Relaxed structures from a DFT study of interstitial H near the interface of HfO2/SiO2 on Si(001)

They can include metastable forms and reference structures, such as a clean host or a free molecule. Learned potentials proposed many of the starting structures, and made any amorphous part.

A periodic cell (H5Hf33O130Si122, net moment 1 μB), relaxed in r2SCAN:
290
Lattice="10.8885 0 0 0 10.8885 0 1.0762 -0.3654 37.9438" pbc="T T T"
O 2.88 2.72 0.114
O 8.344 8.102 0.171
Si 9.484 9.262 0.24
Si 4.056 3.848 0.262
Si 2.027 7.039 0.35
Si 1.615 1.726 0.392
Si 4.131 9.375 0.385
Si 7.535 1.788 0.539
Si 7.224 6.964 0.472
Si 9.21 3.567 0.573
Si 0.268 8.139 1.514
Si 2.854 0.04 1.579
Si 5.701 2.77 1.623
Si 8.508 0.011 1.688
Si 3.052 5.454 1.694
Si 5.659 8.188 1.718
Si 0.127 2.756 1.829
Si 8.338 5.374 1.763
Si 4.3 1.364 2.944
Si 1.589 4.146 3.046
Si 9.814 6.781 2.967
Si 1.561 9.519 2.967
Si 7.062 9.562 3.022
Si 6.961 4.088 3.124
Si 4.371 6.792 3.1
Si 9.812 1.282 3.167
Si 2.959 2.724 4.346
Si 8.434 8.152 4.339
Si 5.657 0.015 4.357
Si 8.379 2.693 4.413
Si 0.242 5.478 4.415
Si 2.94 8.177 4.358
Si 5.68 5.449 4.495
Si 0.289 10.822 4.461
Si 9.764 4.075 5.75
Si 4.314 9.527 5.737
Si 7.011 1.349 5.755
Si 1.639 1.354 5.759
Si 4.29 4.066 5.765
Si 1.598 6.833 5.756
Si 7.089 6.813 5.77
Si 9.768 9.483 5.763
Si 2.979 0.001 7.137
Si 8.396 -0.019 7.081
Si 0.248 2.709 7.103
Si 5.665 2.714 7.112
Si 8.422 5.431 7.139
Si 2.953 5.458 7.095
Si 0.233 8.146 7.138
Si 5.692 8.163 7.1
Si 1.615 4.095 8.445
Si 9.752 1.339 8.45
Si 4.347 1.359 8.5
Si 7.03 4.061 8.475
Si 4.324 6.793 8.469
Si 9.777 6.788 8.511
Si 1.597 9.512 8.48
Si 7.064 9.512 8.456
Si 5.727 -0.024 9.816
Si 11.086 -0.038 9.819
Si 8.38 2.679 9.825
Si 2.986 2.768 9.814
Si 5.677 5.427 9.837
Si 11.156 5.42 9.83
Si 2.976 8.162 9.839
Si 8.398 8.162 9.851
Si 1.589 1.373 11.062
Si 9.742 4.068 11.132
Si 7.063 1.292 11.234
Si 1.611 6.798 11.2
Si 7.006 6.812 11.194
Si 4.377 9.524 11.175
Si 4.346 4.09 11.255
Si 9.732 9.512 11.258
Si 3.005 0.087 12.392
Si 11.077 2.641 12.422
Si 8.427 5.474 12.479
Si 5.707 2.652 12.573
Si 2.981 5.492 12.598
Si 5.685 8.164 12.615
Si 11.137 8.151 12.574
Si 8.352 -0.077 12.7
Si 7.297 3.891 13.728
Si 1.549 4.019 13.706
Si 1.691 9.608 13.725
Si 4.318 1.312 13.937
Si 9.828 1.281 13.928
Si 9.756 6.784 13.929
Si 4.198 6.975 14.03
Si 6.999 9.433 14.15
H 5.845 4.487 15.039
Si 0.601 0.177 15.149
Si 2.66 2.522 15.077
Si 10.96 5.153 15.076
Si 8.794 2.912 15.188
Si 3.263 8.805 15.228
Si 5.111 10.388 15.243
Si 8.192 7.75 15.431
Si 5.59 5.896 15.52
O 1.618 1.376 15.612
O 9.883 4.044 15.698
O 7.057 6.59 15.668
H 0.863 5.792 16.151
O 3.063 3.36 16.421
O 8.097 2.235 16.504
H 5.403 -0.07 16.642
O 11.194 10.261 16.551
O 2.473 8.665 16.695
O 8.822 8.042 16.932
O 4.941 5.8 17.006
Si 1.256 9.368 17.536
O 6.402 3.722 17.768
Si 7.751 2.821 17.975
Si 2.557 3.38 17.965
O 10.016 5.918 17.96
O 1.022 3.955 18.071
Si 5.227 4.76 18.209
Si 9.739 7.5 18.171
O 11.166 8.259 18.191
O 2.649 1.884 18.546
O 9.142 3.52 18.488
Si 10.456 4.499 18.628
O 3.771 4.206 18.693
O 1.915 10.256 18.72
O 7.282 1.657 18.983
O 5.911 5.579 19.411
Si 2.037 0.769 19.53
O 8.964 7.738 19.609
O 11.436 1.314 19.903
O 6.625 10.156 19.975
Si 7.461 0.654 20.234
O 10.685 4.761 20.198
O 9.068 0.384 20.363
O 2.908 0.612 20.88
Si 6.374 5.203 20.906
Si 10.341 1.089 21.044
O 7.821 4.553 21.148
Si 9.187 8.021 21.198
Hf 5.994 8.855 21.303
O 5.281 4.155 21.517
O 10.376 8.978 21.514
O 6.374 6.696 21.567
O 7.039 1.279 21.654
O 3.264 5.788 21.67
Hf 9.722 4.512 21.838
O 10.018 2.469 21.907
O 4.149 8.268 21.888
O 7.856 8.624 22.029
O 9.314 6.628 22.082
O 1.549 7.725 22.136
O 2.823 3.179 22.192
Si 3.87 4.393 22.227
O 10.946 0.298 22.329
Si 3.013 7.218 22.368
O 5.387 10.314 22.574
Hf 3.13 1.064 22.794
Hf 0.67 9.258 23.095
O 11.289 4.862 23.151
O 2.554 9.988 23.276
Hf 7.58 6.685 23.353
Hf 6.562 0.894 23.54
O 4.882 1.994 23.593
O 1.556 1.827 23.721
O 6.465 5.053 23.83
O 3.814 4.635 23.878
Hf 10.407 1.559 23.96
O 8.388 2.019 24.006
O 8.854 4.91 23.965
O 3.339 7.242 24.043
O 5.876 7.659 24.069
Hf 4.427 9.226 24.122
Hf 1.821 3.848 24.182
O 11.459 7.858 24.64
Hf 10.422 6.069 24.744
O 10.619 10.62 24.73
O 8.732 7.502 24.802
O 6.204 10.186 24.89
O 3.697 0.363 25.046
Hf 7.493 3.646 25.016
Hf 5.033 5.961 24.993
O 10.982 3.101 25.257
O 1.369 5.509 25.477
O 6.567 1.707 25.55
Hf 4.531 2.231 25.723
O 2.698 3.026 25.898
O 5.575 4.043 25.933
Hf 2.146 7.348 26.003
O 3.705 8.803 26.024
O 6.697 6.294 26.329
O 3.749 6.059 26.509
O 8.586 9.799 26.528
O 9.78 6.023 26.617
Hf 6.799 -0.22 26.758
O 1.438 0.797 26.843
Hf 8.286 7.617 26.794
Hf 10.508 10.442 26.783
O 7.986 3.783 26.908
O 1.266 9.14 26.862
Hf 3.005 10.5 26.897
O 9.909 1.476 27.025
Hf 0.924 2.736 27.157
O 4.679 0.907 27.344
O 6.48 8.836 27.552
Hf 6.499 4.937 27.897
O 9.957 7.973 28.026
O 1.934 6.93 28.066
O 7.254 1.154 28.189
O 10.377 3.934 28.201
O 2.229 3.815 28.312
Hf 8.864 2.515 28.374
O 4.893 3.684 28.45
Hf 3.363 5.497 28.488
O 8.011 6.193 28.556
Hf 9.943 5.874 28.752
O 5.212 6.407 28.846
O 2.76 9.743 28.857
O 10.612 10.358 28.868
Hf 0.823 8.534 28.971
Hf 5.587 1.898 29.202
O 0.917 1.889 29.339
O 7.289 3.49 29.402
Hf 5.754 8.347 29.384
O 5.398 10.502 29.652
O 3.717 1.524 29.889
O 11.062 6.955 30.108
Hf 2.35 2.99 30.192
O 9.27 1.9 30.267
O 2.897 5.131 30.374
O 7.37 8.22 30.36
Hf 3.593 10.379 30.513
Hf 10.892 0.51 30.577
O 9.53 4.682 30.736
O 4.391 8.487 30.88
O 0.916 9.38 30.878
O 5.845 2.514 31.231
Hf 7.922 3.26 31.39
O 1.935 0.873 31.596
O 1.049 3.703 31.646
Si 7.703 8.42 31.929
Si 10.57 4.519 31.953
O 3.498 3.396 32.06
O 7.064 4.943 32.064
Hf 11.158 7.883 32.129
O 9.165 7.86 32.191
O 9.873 0.105 32.264
O 2.387 7.226 32.25
O 7.452 9.968 32.297
Si 4.824 2.61 32.504
Hf 2.508 5.199 32.452
O 7.801 1.721 32.621
O 11.228 5.829 32.616
O 6.494 7.605 32.748
O 3.199 9.85 32.69
Si 8.4 0.259 32.909
O 4.25 1.127 32.872
O 4.717 5.958 32.935
Si 2.736 0.487 32.983
Hf 4.047 7.967 32.95
O 9.754 3.602 33.054
Si 6.367 5.952 33.083
O 5.439 3.322 33.836
O 11.193 8.729 33.92
O 1.916 0.786 34.305
O 2.432 5.205 34.411
O 8.258 0.07 34.531
O 7.181 5.846 34.494
Si 9.978 3.445 34.716
O 3.407 7.626 34.807
O 11.504 2.891 35.054
O 8.784 2.515 35.245
O 9.254 7.473 35.227
O 3.484 2.546 35.314
O 9.633 4.92 35.268
Si 10.751 8.143 35.349
Si 1.952 1.965 35.43
Si 5.112 2.801 35.363
Si 2.437 6.458 35.43
Si 7.809 1.244 35.545
O 6.196 1.572 35.51
Si 8.481 6.066 35.458
O 11.817 6.984 35.719
O 5.445 3.809 36.602
O 10.809 9.228 36.588
O 1.866 1.272 36.893
O 2.869 5.884 36.889
O 8.163 0.774 37.04
O 7.863 5.996 36.958
H 5.858 9.577 37.117
H 10.776 3.623 37.189
O 4.127 7.871 37.855

A periodic cell (H5Hf33O130Si122, charge +1), relaxed in r2SCAN:
290
Lattice="10.8885 0 0 0 10.8885 0 1.0762 -0.3654 37.9438" pbc="T T T"
O 2.866 2.747 0.14
O 8.325 8.134 0.191
Si 9.473 9.284 0.227
Si 4.047 3.872 0.252
Si 2.017 7.061 0.338
Si 1.602 1.749 0.389
Si 4.116 9.403 0.381
Si 7.529 1.816 0.528
Si 7.211 6.984 0.464
Si 9.201 3.599 0.568
Si 0.257 8.164 1.505
Si 2.84 0.067 1.58
Si 5.694 2.799 1.615
Si 8.501 0.041 1.679
Si 3.046 5.482 1.688
Si 5.643 8.211 1.711
Si 0.114 2.784 1.826
Si 8.324 5.401 1.765
Si 4.292 1.393 2.933
Si 1.577 4.179 3.035
Si 9.801 6.814 2.96
Si 1.543 9.545 2.965
Si 7.047 9.595 3.007
Si 6.941 4.121 3.125
Si 4.354 6.823 3.099
Si 9.796 1.314 3.163
Si 5.639 0.041 4.35
Si 2.953 2.758 4.329
Si 8.42 8.191 4.327
Si 8.361 2.724 4.407
Si 0.232 5.513 4.405
Si 2.923 8.206 4.358
Si 0.271 -0.035 4.459
Si 5.66 5.484 4.502
Si 1.64 1.386 5.738
Si 6.992 1.378 5.744
Si 9.75 4.112 5.734
Si 4.296 9.558 5.738
Si 4.263 4.099 5.769
Si 1.58 6.864 5.758
Si 7.07 6.867 5.762
Si 9.748 9.515 5.763
Si 2.958 0.03 7.135
Si 8.364 0.011 7.079
Si 5.639 2.732 7.101
Si 0.263 2.76 7.069
Si 2.927 5.49 7.108
Si 8.418 5.489 7.115
Si 0.215 8.179 7.138
Si 5.673 8.205 7.113
Si 9.787 1.356 8.391
Si 6.968 4.148 8.427
Si 4.31 1.401 8.503
Si 1.583 4.134 8.469
Si 4.304 6.825 8.476
Si 9.757 6.831 8.518
Si 1.572 9.546 8.484
Si 7.048 9.551 8.485
Si 8.575 2.949 9.606
Si 5.654 -0.01 9.826
Si 11.06 -0.008 9.832
Si 2.953 2.794 9.827
Si 2.95 8.189 9.84
Si 5.647 5.466 9.866
Si 11.139 5.487 9.86
Si 8.371 8.18 9.871
H 7.897 1.976 10.696
Si 1.568 1.389 11.073
Si 9.747 4.157 11.212
Si 1.602 6.844 11.225
Si 6.99 6.829 11.227
Si 4.336 9.525 11.211
Si 4.309 4.111 11.265
Si 9.699 9.538 11.264
Si 6.801 1.139 11.506
Si 2.957 0.087 12.413
Si 11.056 2.649 12.433
Si 2.962 5.516 12.613
Si 8.331 5.474 12.585
Si 5.67 8.175 12.647
Si 11.106 8.18 12.585
Si 5.62 2.753 12.719
Si 8.329 -0.116 12.78
Si 1.518 4.042 13.716
Si 1.661 9.61 13.761
Si 9.771 1.326 13.937
Si 9.73 6.821 13.948
Si 4.242 1.298 13.976
Si 7.017 4.119 14.046
Si 4.247 6.913 14.067
Si 6.975 9.435 14.22
Si 2.59 2.522 15.097
Si 10.936 5.184 15.09
Si 0.539 0.176 15.184
Si 8.722 2.961 15.213
Si 3.26 8.764 15.245
Si 5.836 5.749 15.337
Si 5.076 10.391 15.285
Si 8.234 7.818 15.501
O 1.524 1.402 15.626
O 9.84 4.081 15.675
O 7.072 6.714 15.789
H 0.846 5.808 16.166
O 3.026 3.347 16.417
O 8.168 2.177 16.526
O 11.179 10.229 16.57
H 5.351 -0.057 16.681
O 5.078 5.399 16.728
O 2.463 8.635 16.696
O 8.903 8.095 16.969
Si 1.265 9.353 17.56
O 6.455 3.549 17.865
Si 7.837 2.716 18.026
Si 2.568 3.384 17.977
O 10.016 5.908 17.979
O 1.045 3.977 18.082
Si 5.296 4.644 18.14
Si 9.773 7.493 18.221
O 11.211 8.236 18.242
O 9.204 3.474 18.499
O 2.664 1.891 18.557
O 3.809 4.209 18.649
Si 10.48 4.496 18.663
O 1.956 10.264 18.694
O 7.413 1.505 18.975
O 5.943 5.57 19.292
Si 2.059 0.764 19.536
O 8.984 7.732 19.636
O 11.446 1.285 19.889
O 6.655 10.07 19.982
O 10.707 4.76 20.224
Si 7.519 0.543 20.262
O 9.121 0.269 20.416
Si 6.382 5.195 20.814
O 2.93 0.587 20.874
Si 10.376 1.041 21.054
O 7.825 4.532 21.07
Si 9.187 7.999 21.233
Hf 5.987 8.81 21.33
O 5.276 4.163 21.434
O 6.383 6.672 21.504
O 10.367 8.959 21.563
O 7.075 1.208 21.654
O 3.244 5.762 21.658
Hf 9.704 4.47 21.844
O 10.019 2.427 21.891
O 4.133 8.235 21.86
O 9.312 6.589 22.082
O 1.538 7.699 22.145
O 7.854 8.585 22.061
O 2.847 3.145 22.164
Si 3.88 4.371 22.192
O 11.021 0.284 22.334
Si 3.003 7.191 22.363
O 5.37 10.293 22.58
Hf 3.147 1.04 22.795
O 11.285 4.821 23.142
Hf 0.682 9.237 23.118
Hf 7.575 6.652 23.34
O 2.571 9.96 23.282
Hf 6.57 0.856 23.545
O 4.898 1.971 23.586
O 1.58 1.817 23.727
O 3.83 4.609 23.847
O 6.462 5.021 23.811
O 8.852 4.872 23.945
Hf 10.425 1.543 23.96
O 8.399 1.992 24.003
O 3.339 7.218 24.038
O 5.869 7.632 24.026
Hf 4.422 9.206 24.13
Hf 1.837 3.832 24.172
Hf 10.423 6.038 24.734
O 11.454 7.833 24.654
O 10.626 10.605 24.73
O 8.726 7.463 24.787
O 6.21 10.153 24.892
O 3.706 0.343 25.047
Hf 7.492 3.615 25.008
Hf 5.03 5.934 24.977
O 10.991 3.08 25.253
O 6.574 1.678 25.548
O 1.373 5.486 25.463
Hf 4.535 2.209 25.723
O 2.707 3.015 25.895
O 5.578 4.021 25.921
Hf 2.147 7.323 26.005
O 3.706 8.779 26.028
O 6.692 6.279 26.312
O 3.752 6.031 26.501
O 8.592 9.776 26.519
O 9.782 5.999 26.606
Hf 6.808 -0.242 26.759
O 1.444 0.782 26.843
Hf 8.289 7.595 26.783
Hf 10.51 10.426 26.785
O 7.987 3.764 26.899
O 1.27 9.125 26.861
Hf 3.008 10.481 26.9
O 9.914 1.459 27.025
Hf 0.928 2.721 27.153
O 4.68 0.892 27.347
O 6.488 8.815 27.552
Hf 6.5 4.922 27.884
O 9.964 7.951 28.015
O 1.933 6.907 28.064
O 7.257 1.136 28.189
O 10.38 3.918 28.198
O 2.232 3.795 28.314
Hf 8.866 2.5 28.37
O 4.896 3.668 28.44
Hf 3.368 5.476 28.484
O 8.013 6.178 28.542
Hf 9.945 5.86 28.744
O 5.214 6.391 28.841
O 2.761 9.724 28.857
O 10.61 10.339 28.868
Hf 0.826 8.518 28.968
Hf 5.588 1.884 29.196
O 0.916 1.872 29.341
O 7.289 3.476 29.396
Hf 5.758 8.33 29.382
O 5.397 10.484 29.648
O 3.72 1.51 29.893
O 11.059 6.944 30.108
Hf 2.348 2.973 30.193
O 9.267 1.887 30.267
O 2.898 5.118 30.373
O 7.374 8.209 30.363
Hf 3.594 10.365 30.51
Hf 10.89 0.496 30.576
O 9.527 4.671 30.734
O 4.394 8.473 30.882
O 0.918 9.369 30.876
O 5.844 2.504 31.229
Hf 7.919 3.25 31.383
O 1.935 0.865 31.6
O 1.048 3.695 31.646
Si 10.569 4.511 31.949
Si 7.702 8.412 31.93
O 3.495 3.387 32.064
O 7.065 4.933 32.068
Hf 11.156 7.872 32.121
O 2.387 7.218 32.25
O 9.164 7.853 32.2
O 9.873 0.097 32.269
O 7.45 9.961 32.303
Hf 2.506 5.191 32.446
Si 4.823 2.603 32.501
O 7.802 1.717 32.628
O 11.226 5.821 32.615
O 6.492 7.597 32.75
O 3.203 9.844 32.692
Si 8.399 0.253 32.909
O 4.251 1.124 32.886
O 4.716 5.949 32.938
Hf 4.049 7.959 32.942
Si 2.738 0.48 32.984
O 9.754 3.599 33.057
Si 6.366 5.944 33.081
O 5.437 3.321 33.834
O 11.198 8.723 33.917
O 1.919 0.784 34.309
O 2.423 5.203 34.414
O 8.255 0.071 34.536
O 7.179 5.842 34.497
Si 9.975 3.447 34.712
O 3.407 7.626 34.809
O 11.499 2.892 35.065
O 9.253 7.475 35.237
O 3.481 2.549 35.329
O 8.783 2.52 35.255
O 9.633 4.92 35.275
Si 10.752 8.144 35.342
Si 1.949 1.967 35.424
Si 5.108 2.805 35.355
Si 2.434 6.462 35.422
Si 7.805 1.25 35.539
O 6.192 1.579 35.521
Si 8.48 6.067 35.451
O 11.819 6.993 35.738
O 5.437 3.819 36.599
O 10.801 9.239 36.582
O 1.858 1.283 36.898
O 2.87 5.893 36.891
O 8.154 0.787 37.044
O 7.862 6.005 36.96
H 5.846 9.612 37.12
H 10.78 3.672 37.196
O 4.109 7.903 37.858

A periodic cell (H5Hf33O130Si122, net moment 1 μB), relaxed in r2SCAN:
290
Lattice="10.8885 0 0 0 10.8885 0 1.0762 -0.3654 37.9438" pbc="T T T"
O 2.87 2.73 0.115
O 8.332 8.111 0.17
Si 9.476 9.267 0.236
Si 4.049 3.855 0.259
Si 2.02 7.048 0.346
Si 1.606 1.734 0.392
Si 4.12 9.385 0.387
Si 7.531 1.796 0.534
Si 7.214 6.97 0.47
Si 9.201 3.578 0.573
Si 0.259 8.147 1.512
Si 2.843 0.049 1.582
Si 5.694 2.775 1.615
Si 8.502 0.019 1.687
Si 3.044 5.463 1.692
Si 5.648 8.196 1.717
Si 0.118 2.766 1.829
Si 8.325 5.382 1.767
Si 4.294 1.375 2.939
Si 1.578 4.159 3.044
Si 9.803 6.792 2.966
Si 1.547 9.528 2.969
Si 7.052 9.572 3.019
Si 6.944 4.094 3.124
Si 4.358 6.803 3.102
Si 9.801 1.293 3.167
Si 2.955 2.738 4.338
Si 8.422 8.162 4.339
Si 5.646 0.025 4.355
Si 8.366 2.703 4.414
Si 0.231 5.491 4.415
Si 2.927 8.188 4.361
Si 5.66 5.454 4.497
Si 0.277 10.834 4.465
Si 1.641 1.37 5.747
Si 9.752 4.088 5.749
Si 4.303 9.539 5.737
Si 6.997 1.361 5.756
Si 4.264 4.081 5.778
Si 1.583 6.846 5.763
Si 7.076 6.816 5.763
Si 9.754 9.494 5.767
Si 2.971 0.018 7.136
Si 8.379 -0.007 7.082
Si 0.257 2.729 7.085
Si 5.65 2.73 7.113
Si 8.407 5.444 7.14
Si 2.923 5.472 7.119
Si 0.22 8.159 7.146
Si 5.675 8.161 7.09
Si 9.766 1.358 8.415
Si 7.041 9.511 8.444
Si 4.325 1.389 8.505
Si 1.573 4.118 8.479
Si 7.005 4.083 8.478
Si 4.307 6.809 8.479
Si 9.755 6.804 8.518
Si 1.59 9.531 8.48
Si 5.689 -0.035 9.786
Si 11.074 -0.018 9.808
Si 8.42 2.718 9.768
Si 2.965 2.79 9.832
Si 2.96 8.184 9.846
Si 5.66 5.448 9.856
Si 11.102 5.447 9.877
Si 8.378 8.175 9.857
Si 7.26 1.133 11.033
Si 1.562 1.392 11.064
Si 9.682 4.089 11.193
Si 1.568 6.849 11.216
Si 6.992 6.829 11.213
Si 4.359 9.544 11.194
Si 9.731 9.526 11.245
Si 4.262 4.177 11.273
H 6.367 2.122 11.961
Si 2.972 0.104 12.391
Si 11.06 2.666 12.428
Si 8.331 5.474 12.57
Si 2.931 5.563 12.611
Si 5.683 8.195 12.627
Si 11.111 8.188 12.585
Si 8.376 -0.074 12.677
Si 5.401 3.016 12.943
Si 1.518 4.062 13.708
Si 1.662 9.649 13.753
Si 9.762 1.343 13.914
Si 9.712 6.831 13.941
Si 4.199 1.317 13.997
Si 4.243 6.95 14.046
Si 7.01 4.226 14.113
Si 7.003 9.512 14.138
Si 2.555 2.534 15.102
Si 10.923 5.196 15.072
Si 0.52 0.21 15.179
Si 8.712 2.982 15.196
Si 3.271 8.803 15.222
Si 5.099 10.418 15.251
Si 5.84 5.857 15.361
Si 8.236 7.901 15.473
O 1.453 1.461 15.67
O 9.841 4.087 15.684
O 6.996 6.907 15.841
H 0.831 5.82 16.152
O 3.027 3.364 16.418
O 8.168 2.196 16.523
O 11.179 10.238 16.562
H 5.393 -0.053 16.652
O 5.077 5.469 16.747
O 2.486 8.667 16.69
O 8.936 8.152 16.946
Si 1.278 9.374 17.539
O 6.452 3.584 17.861
Si 7.834 2.747 18.009
Si 2.57 3.413 17.969
O 10.009 5.941 17.976
O 1.045 4.004 18.089
Si 5.292 4.68 18.13
Si 9.785 7.533 18.194
O 11.233 8.256 18.245
O 9.196 3.505 18.504
O 2.669 1.927 18.575
O 3.808 4.239 18.649
Si 10.476 4.526 18.644
O 1.957 10.289 18.688
O 7.41 1.547 18.98
O 5.94 5.59 19.302
Si 2.058 0.786 19.524
O 8.993 7.766 19.621
O 11.444 1.304 19.888
O 6.651 10.102 19.98
O 10.7 4.786 20.214
Si 7.515 0.577 20.254
O 9.114 0.292 20.422
Si 6.376 5.209 20.816
O 2.921 0.604 20.874
Si 10.376 1.06 21.05
O 7.819 4.552 21.089
Si 9.187 8.016 21.217
Hf 5.988 8.827 21.31
O 5.273 4.174 21.44
O 6.372 6.685 21.511
O 10.36 8.978 21.572
O 7.069 1.234 21.652
O 3.244 5.779 21.658
Hf 9.708 4.491 21.828
O 10.021 2.445 21.895
O 4.137 8.254 21.876
O 7.848 8.598 22.046
O 9.312 6.608 22.074
O 1.538 7.717 22.145
O 2.838 3.164 22.167
Si 3.877 4.387 22.191
O 11.022 0.302 22.331
Si 3.003 7.207 22.364
O 5.379 10.303 22.573
Hf 3.14 1.055 22.786
O 11.284 4.838 23.142
Hf 0.68 9.255 23.116
Hf 7.574 6.662 23.329
O 2.571 9.977 23.283
Hf 6.568 0.871 23.537
O 4.893 1.982 23.583
O 1.578 1.831 23.728
O 3.828 4.624 23.848
O 6.462 5.033 23.812
O 8.851 4.889 23.946
Hf 10.423 1.559 23.953
O 8.398 2.005 24.002
O 3.336 7.23 24.039
O 5.87 7.64 24.036
Hf 4.427 9.215 24.121
Hf 1.835 3.847 24.169
Hf 10.421 6.054 24.729
O 11.453 7.848 24.653
O 10.624 10.62 24.726
O 8.722 7.476 24.784
O 6.211 10.166 24.887
O 3.708 0.355 25.049
Hf 7.494 3.629 25.005
Hf 5.031 5.945 24.977
O 10.989 3.093 25.252
O 6.572 1.691 25.544
O 1.371 5.5 25.462
Hf 4.534 2.219 25.718
O 2.707 3.028 25.892
O 5.579 4.031 25.921
Hf 2.148 7.336 26.001
O 3.708 8.791 26.024
O 6.692 6.288 26.316
O 3.751 6.042 26.5
O 8.593 9.787 26.518
O 9.78 6.011 26.603
Hf 6.808 -0.23 26.753
O 1.446 0.791 26.839
Hf 8.289 7.604 26.779
Hf 10.512 10.437 26.781
O 7.988 3.774 26.898
O 1.271 9.136 26.86
Hf 3.011 10.491 26.897
O 9.915 1.469 27.023
Hf 0.929 2.731 27.149
O 4.683 0.903 27.345
O 6.486 8.829 27.548
Hf 6.501 4.93 27.884
O 9.963 7.96 28.014
O 1.937 6.92 28.062
O 7.259 1.147 28.185
O 10.381 3.928 28.194
O 2.232 3.806 28.309
Hf 8.868 2.51 28.368
O 4.896 3.678 28.441
Hf 3.369 5.487 28.483
O 8.013 6.186 28.541
Hf 9.945 5.868 28.743
O 5.215 6.4 28.838
O 2.763 9.735 28.857
O 10.612 10.349 28.864
Hf 0.825 8.526 28.967
Hf 5.59 1.892 29.195
O 0.918 1.881 29.336
O 7.291 3.484 29.394
Hf 5.757 8.34 29.379
O 5.402 10.496 29.649
O 3.72 1.519 29.886
O 11.062 6.949 30.103
Hf 2.35 2.983 30.189
O 9.271 1.895 30.262
O 2.9 5.124 30.37
O 7.372 8.211 30.357
Hf 3.598 10.375 30.51
Hf 10.893 0.504 30.573
O 9.53 4.678 30.73
O 4.395 8.482 30.877
O 0.914 9.374 30.874
O 5.844 2.512 31.226
Hf 7.921 3.256 31.384
O 1.936 0.869 31.593
O 1.048 3.7 31.641
Si 10.57 4.515 31.947
Si 7.703 8.414 31.925
O 3.496 3.391 32.059
O 7.065 4.939 32.062
Hf 11.157 7.878 32.126
O 2.388 7.222 32.245
O 9.165 7.855 32.189
O 9.873 0.102 32.261
O 7.452 9.963 32.292
Hf 2.507 5.195 32.447
Si 4.824 2.606 32.5
O 7.8 1.717 32.615
O 11.228 5.825 32.611
O 6.494 7.601 32.746
O 3.2 9.846 32.686
Si 8.399 0.255 32.904
O 4.251 1.123 32.869
O 4.717 5.953 32.931
Hf 4.048 7.962 32.945
Si 2.737 0.484 32.98
O 9.753 3.601 33.05
Si 6.367 5.947 33.08
O 5.438 3.319 33.832
O 11.191 8.727 33.916
O 1.916 0.784 34.302
O 2.43 5.205 34.408
O 8.254 0.069 34.526
O 7.179 5.842 34.492
Si 9.976 3.444 34.711
O 3.407 7.625 34.802
O 11.501 2.889 35.052
O 8.781 2.515 35.239
O 9.251 7.472 35.224
O 3.481 2.545 35.311
O 9.631 4.918 35.266
Si 10.749 8.143 35.345
Si 1.95 1.964 35.426
Si 5.109 2.801 35.359
Si 2.435 6.459 35.426
Si 7.807 1.244 35.541
O 6.193 1.573 35.509
Si 8.479 6.065 35.456
O 11.816 6.985 35.716
O 5.439 3.812 36.598
O 10.804 9.229 36.584
O 1.861 1.274 36.891
O 2.867 5.888 36.887
O 8.163 0.776 37.036
O 7.86 5.997 36.956
H 5.848 9.59 37.12
H 10.769 3.641 37.192
O 4.117 7.882 37.853
